Relaxed structures: Im-3m Li(111) on Fd-3m YNi2(111)

1 cell of Li(111) on 1 of YNi2(111), with [01-1] along [10-1]; the film is strained by +2.2% and +2.2% in the plane and −0.8% along its normal. The learned potential PET-MAD placed the film on the substrate, for up to three pairs of terminations. DFT then relaxed up to 6 Å on each side of the interface, with the rest of the substrate held and the rest of the film rigid, and the same atoms of each slab alone.

The interface (Li12Ni12Y6), relaxed in r2SCAN+rVV10:
30
Lattice="5.0211 0 0 -2.5106 4.3484 0 0 0 36" pbc="T T F"
Y 0.013 2.9 6.507
Ni 1.253 0.721 8.023
Ni 3.764 0.725 8.023
Ni 2.513 2.896 8.024
Y 0.002 2.898 9.55
Ni 2.511 1.449 10.046
Y 2.51 4.346 10.556
Ni 2.511 0 12.082
Ni -1.255 2.174 12.082
Ni 1.255 2.174 12.082
Y 5.016 0.003 13.62
Ni 0 2.901 14.111
Y 2.505 1.453 14.658
Ni 0.002 1.466 16.146
Ni -1.238 3.611 16.143
Ni 1.244 3.614 16.165
Y 2.521 1.444 17.802
Ni 0.055 0.023 18.054
Li -0.109 2.831 18.374
Li 1.454 3.746 20.155
Li 1.181 0.692 20.544
Li 3.742 2.175 21.389
Li 1.118 3.587 22.795
Li 1.143 0.696 23.548
Li 3.652 2.139 24.675
Li 1.141 3.593 25.543
Li 1.138 0.698 26.659
Li 3.648 2.148 27.703
Li 1.133 3.602 28.35
Li 1.133 0.704 29.623

The strained slab of Im-3m Li(111) alone (Li12), relaxed in r2SCAN+rVV10:
12
Lattice="5.0211 0 0 -2.5106 4.3484 0 0 0 24" pbc="T T F"
Li 3.706 2.196 6.528
Li 1.188 3.638 7.762
Li 1.195 0.74 8.421
Li 3.7 2.183 9.511
Li 1.182 3.622 10.579
Li 1.173 0.718 11.456
Li 3.673 2.158 12.524
Li 1.162 3.613 13.393
Li 1.16 0.718 14.508
Li 3.67 2.167 15.553
Li 1.154 3.622 16.199
Li 1.154 0.724 17.472

The interface (Li12Ni12Y6), relaxed in r2SCAN+rVV10:
30
Lattice="5.0211 0 0 -2.5106 4.3484 0 0 0 35.84" pbc="T T F"
Ni 0.004 0.003 6.515
Y 0.005 2.894 6.599
Ni 1.272 0.734 8.343
Ni 3.747 0.733 8.342
Ni 2.511 2.877 8.342
Y 0 2.897 9.796
Ni 2.51 1.449 10.374
Y 2.51 4.345 10.838
Ni 2.511 0 12.388
Ni -1.255 2.174 12.388
Ni 1.255 2.174 12.388
Y -2.51 4.347 13.926
Ni 0.006 2.894 14.434
Y 2.509 1.448 14.872
Ni 0.006 1.453 16.464
Ni -1.237 3.603 16.46
Ni 1.25 3.603 16.465
Y 2.519 1.426 17.862
Li 2.52 4.328 18.705
Li 0.02 2.894 19.28
Li 2.619 1.556 20.947
Li 0.122 0.117 21.474
Li 0.132 3.022 22.372
Li 2.655 1.586 23.696
Li 0.143 0.143 24.545
Li 0.148 3.045 25.414
Li 2.66 1.599 26.529
Li 0.149 0.151 27.574
Li 0.151 3.056 28.22
Li 2.663 1.607 29.493

The interface (Li12Ni12Y6), relaxed in r2SCAN+rVV10:
30
Lattice="5.0211 0 0 -2.5106 4.3484 0 0 0 36" pbc="T T F"
Ni 1.246 0.717 6.52
Ni 3.77 0.719 6.518
Ni 2.508 2.905 6.519
Y -0.001 2.897 7.581
Ni 2.51 1.448 8.46
Y 2.51 4.346 8.906
Ni -1.246 2.18 10.44
Ni 1.243 2.181 10.441
Ni -0.001 4.334 10.44
Y 0.001 0 11.981
Ni 0.002 2.899 12.47
Y 2.512 1.45 12.945
Ni 0.003 1.475 14.536
Ni -1.234 3.616 14.536
Ni 1.238 3.616 14.536
Y 2.522 1.453 15.985
Ni 0.008 0.003 16.482
Y 0.017 2.901 17.251
Li 0.029 0.004 18.91
Li 2.544 1.458 19.383
Li 0.061 2.909 20.705
Li 0.074 0.017 21.732
Li 2.589 1.467 22.442
Li 0.101 2.91 23.625
Li 0.103 0.011 24.616
Li 2.614 1.466 25.484
Li 0.1 2.919 26.6
Li 0.1 0.021 27.644
Li 2.606 1.475 28.291
Li 0.095 2.926 29.564
